Relaxed surfaces of Sc4SnO (C2/c)

Miller indices refer to the conventional cell with roughly a = 14.1 Å, b = 5.4 Å, c = 6.5 Å, beta = 106.3°. A slab's termination, or an adsorbate's site, needn't be the most stable one. Unless it was free, the lattice is the bulk crystal's, which may come from another functional.

A (20-1) slab with N added as an adsorbate (NO8Sc32Sn8), relaxed in RPBE with the first 35 atoms held:
49
Lattice="5.3924 0 0 0 16.4713 0 0 0 25.8021" pbc="T T F"
O 1.427 7.719 6.651
Sn 2.288 2.806 7.31
Sc 2.434 6.115 7.285
Sc 2.268 9.383 7.32
Sn 4.983 11.043 7.322
Sc 5.113 14.234 7.299
Sc 4.974 1.278 7.589
Sc 5.114 7.569 7.771
Sc 2.447 12.699 7.778
Sc 2.325 15.87 7.788
Sc 5.164 4.42 7.857
O 1.294 14.214 8.923
O 4.034 5.94 8.993
Sc 0.206 12.56 10.025
Sc 2.918 4.325 10.066
Sc 2.98 7.525 10.139
Sc 0.159 15.763 10.051
Sn 3.002 0.973 10.233
Sn 0.39 9.168 10.228
Sc 2.984 10.786 10.371
Sc 0.286 2.543 10.475
Sc 2.874 13.965 10.529
Sc 0.235 5.743 10.587
O 4.031 12.339 11.608
O 1.362 4.133 11.694
Sc 5.158 10.728 12.715
Sc 2.518 2.506 12.773
Sc 5.106 13.928 12.827
Sc 2.408 5.685 12.932
Sn 5.003 7.304 13.074
Sn 2.39 15.498 13.069
Sc 2.413 8.946 13.163
Sc 2.474 12.146 13.236
Sc 5.234 0.708 13.251
Sc 5.187 3.912 13.278
O 4.08 2.324 14.336
O 1.365 10.505 14.302
Sc 0.229 11.965 15.444
Sc 3.192 0.585 15.547
Sc 2.978 3.81 15.501
Sc 0.29 8.862 15.538
Sc 0.46 15.035 15.742
N 5.195 0.404 15.935
Sc 0.359 2.316 16.028
Sn 0.445 5.469 15.973
Sc 3.134 7.084 15.988
Sc 2.963 10.32 16.018
Sn 3.146 13.584 16.034
O 3.986 8.734 16.669

A (20-1) slab with N added as an adsorbate (NO8Sc32Sn8), relaxed in RPBE with the first 35 atoms held:
49
Lattice="5.3924 0 0 0 16.4713 0 0 0 25.8021" pbc="T T F"
O 1.427 7.719 6.651
Sn 2.288 2.806 7.31
Sc 2.434 6.115 7.285
Sc 2.268 9.383 7.32
Sn 4.983 11.043 7.322
Sc 5.113 14.234 7.299
Sc 4.974 1.278 7.589
Sc 5.114 7.569 7.771
Sc 2.447 12.699 7.778
Sc 2.325 15.87 7.788
Sc 5.164 4.42 7.857
O 1.294 14.214 8.923
O 4.034 5.94 8.993
Sc 0.206 12.56 10.025
Sc 2.918 4.325 10.066
Sc 2.98 7.525 10.139
Sc 0.159 15.763 10.051
Sn 3.002 0.973 10.233
Sn 0.39 9.168 10.228
Sc 2.984 10.786 10.371
Sc 0.286 2.543 10.475
Sc 2.874 13.965 10.529
Sc 0.235 5.743 10.587
O 4.031 12.339 11.608
O 1.362 4.133 11.694
Sc 5.158 10.728 12.715
Sc 2.518 2.506 12.773
Sc 5.106 13.928 12.827
Sc 2.408 5.685 12.932
Sn 5.003 7.304 13.074
Sn 2.39 15.498 13.069
Sc 2.413 8.946 13.163
Sc 2.474 12.146 13.236
Sc 5.234 0.708 13.251
Sc 5.187 3.912 13.278
O 1.349 10.509 14.303
O 4.069 2.255 14.403
Sc 0.194 11.962 15.446
Sc 2.692 0.688 15.498
Sc 2.875 3.859 15.468
Sc 0.259 8.868 15.54
Sc 0.359 15.003 15.742
N 0.669 0.466 15.883
Sn 0.381 5.503 15.964
Sc 3.094 7.107 16.003
Sc 2.926 10.329 16.024
Sc 0.149 2.366 16.086
Sn 3.045 13.574 16.062
O 3.957 8.751 16.68

A (20-1) slab with N added as an adsorbate (NO8Sc32Sn8), relaxed in RPBE with the first 35 atoms held:
49
Lattice="5.3924 0 0 0 16.4713 0 0 0 25.8021" pbc="T T F"
O 1.427 7.719 6.651
Sn 2.288 2.806 7.31
Sc 2.434 6.115 7.285
Sc 2.268 9.383 7.32
Sn 4.983 11.043 7.322
Sc 5.113 14.234 7.299
Sc 4.974 1.278 7.589
Sc 5.114 7.569 7.771
Sc 2.447 12.699 7.778
Sc 2.325 15.87 7.788
Sc 5.164 4.42 7.857
O 1.294 14.214 8.923
O 4.034 5.94 8.993
Sc 0.206 12.56 10.025
Sc 2.918 4.325 10.066
Sc 2.98 7.525 10.139
Sc 0.159 15.763 10.051
Sn 3.002 0.973 10.233
Sn 0.39 9.168 10.228
Sc 2.984 10.786 10.371
Sc 0.286 2.543 10.475
Sc 2.874 13.965 10.529
Sc 0.235 5.743 10.587
O 4.031 12.339 11.608
O 1.362 4.133 11.694
Sc 5.158 10.728 12.715
Sc 2.518 2.506 12.773
Sc 5.106 13.928 12.827
Sc 2.408 5.685 12.932
Sn 5.003 7.304 13.074
Sn 2.39 15.498 13.069
Sc 2.413 8.946 13.163
Sc 2.474 12.146 13.236
Sc 5.234 0.708 13.251
Sc 5.187 3.912 13.278
O 1.364 10.474 14.333
O 4.085 2.26 14.379
Sc 3.038 0.609 15.511
Sc 2.9 3.73 15.549
Sc 0.248 12.025 15.547
Sc 0.428 8.881 15.64
Sc 0.384 15.242 15.723
Sc 3.078 6.91 15.821
Sn 3.07 13.735 15.942
Sc 0.239 2.217 16.017
Sn 0.37 5.397 16.034
Sc 3.09 10.509 16.113
O 2.325 8.642 16.368
N 5.001 10.431 16.588
